Relaxed surfaces of SrPd2Ga2 (P4/nmm)

Miller indices refer to the conventional cell with roughly a = 4.5 Å, c = 10.3 Å. A slab's termination, or an adsorbate's site, needn't be the most stable one. Unless it was free, the lattice is the bulk crystal's, which may come from another functional.

A (001) slab (8 Ga, 8 Pd and 4 Sr atoms), relaxed in r2SCAN with the first 10 atoms held:
20
Lattice="4.4642 0 0 0 4.4642 0 0 0 34.1509" pbc="T T F"
Pd 1.116 1.116 12.631
Ga 3.348 1.116 13.9
Ga 1.116 3.348 13.9
Pd 3.348 3.348 15.169
Sr 1.116 1.116 16.444
Ga 3.348 3.348 17.707
Pd 3.348 1.116 18.903
Pd 1.116 3.348 18.903
Ga 1.116 1.116 20.1
Sr 3.348 3.348 21.363
Ga 3.348 3.348 7.725
Pd 3.348 1.116 8.838
Pd 1.116 3.348 8.838
Ga 1.116 1.116 10.067
Sr 3.348 3.348 11.306
Pd 1.116 1.116 22.646
Ga 3.348 1.116 23.933
Ga 1.116 3.348 23.933
Pd 3.348 3.348 25.165
Sr 1.116 1.116 26.314

A (001) slab (16 Ga, 16 Pd and 8 Sr atoms), relaxed in r2SCAN with the first 22 atoms held:
40
Lattice="6.3133 0 0 0 6.3133 0 0 0 35.4132" pbc="T T F"
Sr 4.735 0 12.618
Sr 1.578 3.157 12.618
Pd 1.578 0 13.893
Pd 4.735 3.157 13.893
Ga 0 1.578 15.162
Ga 3.157 1.578 15.162
Ga 0 4.735 15.162
Ga 3.157 4.735 15.162
Pd 4.735 0 16.432
Pd 1.578 3.157 16.432
Sr 1.578 0 17.707
Sr 4.735 3.157 17.707
Ga 4.735 0 18.969
Ga 1.578 3.157 18.969
Pd 0 1.578 20.166
Pd 3.157 1.578 20.166
Pd 0 4.735 20.166
Pd 3.157 4.735 20.166
Ga 1.578 0 21.363
Ga 4.735 3.157 21.363
Sr 4.735 0 22.625
Sr 1.578 3.157 22.625
Sr 1.578 0 7.879
Ga 4.735 0 8.95
Ga 1.578 3.157 8.95
Pd 3.176 1.598 10.096
Pd 6.294 1.598 10.096
Pd 3.176 4.715 10.096
Pd 6.294 4.715 10.096
Ga 1.578 0 11.325
Ga 4.735 3.157 11.36
Pd 1.578 0 23.871
Pd 4.735 3.157 23.933
Ga 0.056 1.522 25.214
Ga 3.1 1.522 25.214
Ga 0.056 4.791 25.214
Ga 3.1 4.791 25.214
Pd 4.735 0 26.344
Pd 1.578 3.157 26.344
Sr 4.735 3.157 27.525

A (103) slab (16 Ga, 16 Pd and 8 Sr atoms), relaxed in r2SCAN:
40
Lattice="4.4642 0 0 0 16.7181 0 0 0 24.7522" pbc="T T F"
Ga 3.348 5.426 7.936
Ga 1.116 11.324 7.962
Pd 1.116 13.779 7.997
Pd 3.348 2.934 8.179
Sr 1.116 0.409 8.294
Sr 3.348 8.76 8.328
Ga 3.348 14.604 8.651
Pd 1.116 6.247 8.804
Pd 3.348 12.039 8.888
Ga 1.116 3.713 8.983
Pd 1.116 10.353 10.276
Ga 3.348 1.995 10.442
Ga 1.116 7.866 10.731
Pd 3.348 16.193 10.657
Sr 1.116 13.67 10.992
Sr 3.348 5.328 11.209
Ga 3.348 11.157 11.248
Pd 1.116 2.825 11.443
Ga 1.116 0.275 11.711
Pd 3.348 8.635 11.664
Ga 3.348 15.28 13.041
Pd 1.116 6.92 13.089
Pd 3.348 12.73 13.309
Ga 1.116 4.398 13.505
Sr 1.116 10.227 13.543
Sr 3.348 1.885 13.761
Ga 3.348 7.689 14.021
Pd 1.116 16.08 14.095
Ga 1.116 13.56 14.311
Pd 3.348 5.202 14.477
Ga 3.348 11.842 15.769
Pd 1.116 3.516 15.864
Pd 3.348 9.309 15.948
Ga 1.116 0.951 16.101
Sr 1.116 6.795 16.424
Sr 3.348 15.146 16.458
Pd 1.116 12.621 16.573
Pd 3.348 1.777 16.756
Ga 3.348 4.231 16.79
Ga 1.116 10.129 16.817

A (112) slab (16 Ga, 16 Pd and 8 Sr atoms), relaxed in r2SCAN:
40
Lattice="6.3133 0 0 0 11.8317 0 0 0 24.8016" pbc="T T F"
Ga 0 10.289 7.933
Pd 0 4.089 8.161
Sr 3.157 11.225 8.175
Sr 3.157 5.587 8.307
Ga 1.826 2.434 8.392
Ga 4.487 2.434 8.392
Pd 1.482 8.436 8.636
Pd 4.831 8.436 8.636
Pd 0 0.742 8.896
Ga 0 6.438 8.985
Ga 3.157 8.766 10.439
Pd 3.157 2.881 10.567
Ga 1.627 0.832 10.883
Ga 4.687 0.832 10.883
Pd 1.584 6.778 11.009
Pd 4.729 6.778 11.009
Sr 0 3.836 11.099
Sr 0 9.76 11.132
Ga 3.157 5.017 11.833
Pd 3.157 10.875 11.882
Pd 0 0.998 12.92
Ga 0 6.856 12.969
Sr 3.157 2.112 13.67
Sr 3.157 8.037 13.702
Pd 1.572 5.095 13.793
Pd 4.741 5.095 13.793
Ga 1.53 11.041 13.918
Ga 4.783 11.041 13.918
Pd 0 8.992 14.235
Ga 0 3.107 14.362
Ga 3.157 5.435 15.817
Pd 3.157 11.131 15.905
Pd 1.674 3.436 16.166
Pd 4.639 3.436 16.166
Ga 1.331 9.439 16.409
Ga 4.983 9.439 16.409
Sr 0 6.286 16.495
Sr 0 0.648 16.627
Pd 3.157 7.784 16.64
Ga 3.157 1.584 16.869

A (100) slab (12 Ga, 12 Pd and 6 Sr atoms), relaxed in r2SCAN:
30
Lattice="4.4642 0 0 0 10.0066 0 0 0 26.5605" pbc="T T F"
Ga 3.348 8.749 7.636
Sr 3.348 2.38 7.745
Ga 1.116 5.061 7.758
Pd 3.348 6.241 7.799
Pd 1.116 9.797 7.958
Pd 1.116 3.693 9.912
Pd 3.348 9.994 9.949
Ga 1.116 1.196 9.959
Ga 3.348 5.004 9.97
Sr 1.116 7.535 9.959
Ga 1.116 5.013 12.094
Sr 3.348 2.47 12.15
Pd 3.348 6.255 12.227
Ga 3.348 8.785 12.189
Pd 1.116 9.985 12.171
Pd 1.116 3.751 14.333
Pd 3.348 0.022 14.389
Ga 1.116 1.221 14.371
Sr 1.116 7.536 14.41
Ga 3.348 4.994 14.466
Pd 1.116 0.013 16.612
Sr 3.348 2.471 16.601
Ga 1.116 5.003 16.59
Pd 3.348 6.314 16.649
Ga 3.348 8.811 16.601
Pd 3.348 0.209 18.602
Pd 1.116 3.765 18.761
Ga 3.348 4.946 18.802
Sr 1.116 7.627 18.816
Ga 1.116 1.258 18.925

A (101) slab (12 Ga, 12 Pd and 6 Sr atoms), relaxed in r2SCAN:
30
Lattice="4.4642 0 0 0 10.9572 0 0 0 27.596" pbc="T T F"
Sr 3.348 5.57 7.92
Ga 3.348 2.276 8.806
Pd 1.116 7.735 9.037
Ga 3.348 8.863 9.124
Pd 1.116 3.413 9.185
Pd 3.348 0.165 10.231
Ga 1.116 5.655 10.326
Ga 1.116 1.309 10.626
Pd 3.348 6.811 10.806
Sr 3.348 3.663 11.788
Sr 1.116 9.12 11.772
Ga 3.348 0.472 12.764
Pd 1.116 5.969 12.826
Pd 1.116 1.607 13.247
Ga 3.348 7.086 13.315
Ga 1.116 3.916 14.281
Pd 3.348 9.394 14.349
Pd 3.348 5.033 14.77
Ga 1.116 10.53 14.832
Sr 3.348 1.881 15.824
Sr 1.116 7.338 15.808
Pd 1.116 4.191 16.79
Ga 3.348 9.692 16.97
Ga 3.348 5.347 17.27
Pd 1.116 10.836 17.365
Pd 3.348 7.589 18.411
Ga 1.116 2.139 18.472
Pd 3.348 3.267 18.559
Ga 1.116 8.725 18.79
Sr 1.116 5.431 19.676

A (102) slab (16 Ga, 16 Pd and 8 Sr atoms), relaxed in r2SCAN with the first 13 atoms held:
40
Lattice="4.4642 0 0 0 13.4108 0 0 0 28.7241" pbc="T T F"
Pd 1.116 5.237 12.697
Sr 1.116 8.558 12.668
Ga 1.116 11.943 12.697
Ga 3.348 6.131 13.493
Ga 1.116 2.858 13.565
Sr 3.348 0.43 14.39
Pd 3.348 3.751 14.362
Ga 3.348 10.457 14.362
Pd 3.348 8.024 15.182
Pd 1.116 11.404 15.207
Pd 1.116 2.265 16.028
Sr 1.116 5.586 15.999
Ga 1.116 8.971 16.028
Ga 3.348 3.031 7.842
Sr 3.348 6.411 7.903
Pd 1.116 3.958 8.518
Pd 3.348 0.646 8.704
Ga 1.116 1.521 9.303
Sr 1.116 11.527 9.279
Pd 1.116 8.132 9.57
Ga 3.348 9.115 10.037
Ga 1.116 5.753 10.249
Pd 3.348 6.698 11.026
Sr 3.348 3.361 11.108
Ga 3.348 13.366 11.075
Pd 3.348 10.945 11.818
Pd 1.116 0.947 11.888
Ga 3.348 3.177 16.838
Ga 1.116 13.298 16.921
Sr 3.348 10.896 17.646
Pd 3.348 0.828 17.717
Ga 3.348 7.508 17.751
Pd 3.348 5.09 18.491
Pd 1.116 8.444 18.483
Ga 1.116 6.045 19.241
Sr 1.116 2.697 19.368
Pd 1.116 12.809 19.41
Ga 1.116 10.329 20.104
Ga 3.348 0.289 20.183
Pd 3.348 11.299 20.586

A (104) slab (20 Ga, 20 Pd and 10 Sr atoms), relaxed in r2SCAN with the first 15 atoms held:
50
Lattice="4.4642 0 0 0 20.4694 0 0 0 26.3279" pbc="T T F"
Ga 3.348 6.45 12.034
Sr 1.116 9.015 12.044
Pd 3.348 3.918 12.081
Pd 3.348 11.585 12.065
Ga 3.348 14.153 12.081
Pd 1.116 1.971 13.172
Ga 1.116 12.206 13.172
Pd 1.116 14.773 13.188
Sr 3.348 17.344 13.209
Ga 1.116 19.908 13.219
Ga 3.348 2.556 14.216
Sr 1.116 5.12 14.226
Pd 3.348 7.691 14.247
Pd 3.348 0.024 14.263
Ga 3.348 10.258 14.263
Ga 3.348 1.377 7.879
Pd 3.348 19.373 7.95
Sr 3.348 4.569 8.796
Ga 1.116 7.123 8.811
Pd 1.116 2.021 8.863
Ga 1.116 19.935 8.852
Pd 1.116 9.555 9.11
Pd 3.348 7.706 9.826
Sr 1.116 12.84 9.807
Ga 3.348 10.284 9.871
Pd 3.348 15.375 9.948
Ga 3.348 17.894 9.931
Ga 1.116 16.032 10.879
Ga 1.116 3.303 11.026
Pd 1.116 5.819 10.954
Pd 1.116 18.584 11.038
Sr 3.348 0.693 11.057
Ga 1.116 8.372 15.306
Pd 1.116 10.901 15.377
Sr 3.348 13.486 15.362
Ga 1.116 16.036 15.411
Pd 1.116 18.605 15.416
Sr 1.116 1.334 16.42
Pd 3.348 3.863 16.393
Ga 3.348 19.195 16.437
Pd 3.348 16.645 16.495
Ga 3.348 6.4 16.563
Ga 1.116 4.567 17.401
Pd 1.116 7.092 17.4
Sr 3.348 9.625 17.627
Ga 1.116 12.176 17.567
Pd 1.116 14.751 17.621
Pd 3.348 12.912 18.312
Sr 1.116 17.754 18.478
Ga 3.348 15.333 18.665

A (113) slab (20 Ga, 20 Pd and 10 Sr atoms), relaxed in r2SCAN with the first 18 atoms held:
50
Lattice="6.3133 0 0 3.1567 13.7773 0 0 0 26.5351" pbc="T T F"
Pd 6.313 10.739 11.409
Ga 4.735 8.732 11.683
Ga 7.892 8.732 11.683
Pd 6.313 6.725 11.957
Sr 3.157 11.665 12.285
Ga 3.157 2.713 12.506
Pd 1.578 0.759 12.829
Pd 4.735 0.759 12.829
Ga 6.313 12.582 13.153
Sr 6.313 3.63 13.373
Pd 3.157 8.569 13.702
Ga 1.578 6.562 13.976
Ga 4.735 6.562 13.976
Pd 3.157 4.556 14.25
Sr 6.313 9.495 14.578
Ga 6.313 0.543 14.798
Pd 4.735 12.366 15.122
Pd 7.892 12.366 15.122
Sr 6.313 2.281 7.812
Ga 3.158 6.876 8.058
Pd 1.611 4.99 8.403
Pd 4.703 4.989 8.403
Ga 3.157 3.053 8.529
Sr 6.313 7.865 8.739
Pd 3.156 12.77 9.322
Ga 4.689 10.795 9.42
Ga 7.938 10.793 9.421
Pd 3.157 8.797 9.621
Sr 6.314 13.732 9.935
Ga 6.314 4.849 10.276
Pd 1.595 2.836 10.522
Pd 4.718 2.836 10.521
Ga 6.312 0.932 10.849
Sr 3.157 5.772 11.132
Ga 3.157 10.378 15.427
Sr 3.158 1.499 15.66
Pd 6.312 6.483 15.994
Ga 1.523 4.501 16.322
Ga 4.794 4.497 16.328
Pd 6.319 2.45 16.386
Sr 3.157 7.296 17.052
Pd 4.813 10.227 17.246
Pd 7.814 10.226 17.247
Ga 6.314 12.226 17.153
Ga 6.313 8.316 17.638
Pd 3.153 3.6 17.978
Sr 3.157 12.807 18.111
Pd 3.161 0.516 18.515
Ga 5.03 2.095 18.548
Ga 1.285 2.087 18.553

A (201) slab (20 Ga, 20 Pd and 10 Sr atoms), relaxed in r2SCAN:
50
Lattice="4.4642 0 0 0 20.5051 0 0 0 26.2928" pbc="T T F"
Ga 3.348 4.651 7.887
Pd 1.116 5.855 8.14
Sr 3.348 17.435 8.418
Ga 1.116 8.355 8.497
Ga 3.348 0.363 8.977
Pd 3.348 9.301 9.066
Pd 1.116 19.759 9.127
Sr 1.116 11.854 9.313
Pd 3.348 2.805 9.639
Ga 3.348 14.426 9.804
Ga 1.116 4.079 9.881
Pd 1.116 15.543 10.055
Sr 3.348 6.618 10.462
Ga 1.116 17.961 10.787
Pd 1.116 9.093 11.009
Pd 3.348 19.199 11.018
Ga 3.348 10.298 11.296
Sr 1.116 1.187 11.507
Pd 3.348 12.758 11.723
Ga 3.348 3.67 12.026
Ga 1.116 13.917 12.065
Pd 1.116 4.902 12.368
Sr 3.348 16.359 12.621
Ga 1.116 7.382 12.877
Pd 3.348 8.561 13.131
Pd 1.116 18.795 13.162
Ga 3.348 19.974 13.416
Sr 1.116 10.996 13.672
Pd 3.348 1.949 13.925
Ga 3.348 13.439 14.228
Ga 1.116 3.181 14.267
Pd 1.116 14.598 14.569
Sr 3.348 5.663 14.786
Ga 1.116 17.057 14.996
Pd 1.116 8.156 15.275
Pd 3.348 18.263 15.283
Ga 3.348 9.395 15.506
Sr 1.116 0.233 15.83
Pd 3.348 11.813 16.237
Ga 3.348 2.772 16.411
Ga 1.116 12.929 16.489
Pd 1.116 4.046 16.654
Sr 3.348 15.502 16.98
Pd 3.348 7.597 17.165
Pd 1.116 18.055 17.227
Ga 1.116 6.487 17.316
Ga 3.348 19 17.796
Sr 1.116 9.921 17.875
Pd 3.348 0.996 18.152
Ga 1.116 2.2 18.405

A (111) slab (32 Ga, 32 Pd and 16 Sr atoms), relaxed in r2SCAN:
80
Lattice="6.3133 0 0 0 20.9854 0 0 0 27.4417" pbc="T T F"
Ga 1.818 3.505 7.872
Ga 4.495 3.505 7.872
Ga 0 20.54 8.145
Sr 3.157 0.554 8.346
Ga 3.157 10.127 8.319
Pd 0 2.001 8.612
Sr 0 11.567 8.64
Pd 3.157 12.482 8.998
Pd 1.511 18.965 9.335
Pd 4.803 18.965 9.335
Pd 1.485 8.717 9.458
Pd 4.828 8.717 9.458
Pd 3.157 4.652 9.672
Sr 0 5.838 9.743
Sr 3.157 16.181 9.759
Pd 0 14.81 9.931
Ga 3.157 7.066 10.306
Ga 0 17.249 10.334
Ga 1.561 2.782 10.581
Ga 4.752 2.782 10.581
Ga 1.732 13.339 10.856
Ga 4.581 13.339 10.856
Ga 3.157 19.677 11.051
Ga 0 9.478 11.279
Sr 0 20.88 11.329
Sr 3.157 10.45 11.599
Pd 3.157 1.13 11.761
Pd 0 11.873 12.1
Pd 1.546 7.658 12.225
Pd 4.767 7.658 12.225
Pd 1.571 18.032 12.194
Pd 4.742 18.032 12.194
Pd 0 3.729 12.399
Pd 3.157 14.101 12.813
Sr 3.157 4.809 12.863
Sr 0 15.26 13.057
Ga 0 6.047 13.35
Ga 3.157 16.526 13.411
Ga 1.484 1.969 13.482
Ga 4.829 1.969 13.482
Ga 1.673 12.368 13.96
Ga 4.641 12.368 13.96
Ga 0 18.797 14.031
Ga 3.157 8.291 14.091
Sr 3.157 20.063 14.385
Pd 0 0.237 14.629
Sr 0 9.529 14.579
Pd 3.157 10.609 15.043
Pd 1.61 6.68 15.216
Pd 4.703 6.68 15.216
Pd 1.586 17.291 15.247
Pd 4.728 17.291 15.247
Pd 3.157 2.465 15.342
Pd 0 13.207 15.681
Sr 0 3.887 15.842
Sr 3.157 14.443 16.112
Ga 3.157 4.86 16.163
Ga 0 15.646 16.391
Ga 1.424 0.999 16.586
Ga 4.889 0.999 16.586
Ga 1.595 11.555 16.861
Ga 4.718 11.555 16.861
Ga 0 7.272 17.136
Ga 3.157 18.074 17.108
Pd 3.157 20.513 17.511
Sr 3.157 8.5 17.699
Sr 0 19.142 17.683
Pd 0 9.686 17.77
Pd 1.672 5.621 17.983
Pd 4.642 5.621 17.983
Pd 1.646 16.359 18.106
Pd 4.667 16.359 18.106
Pd 0 1.856 18.444
Sr 3.157 2.771 18.802
Pd 3.157 12.337 18.83
Ga 0 4.21 19.123
Sr 0 13.784 19.095
Ga 3.157 14.783 19.296
Ga 1.339 10.833 19.57
Ga 4.975 10.833 19.57
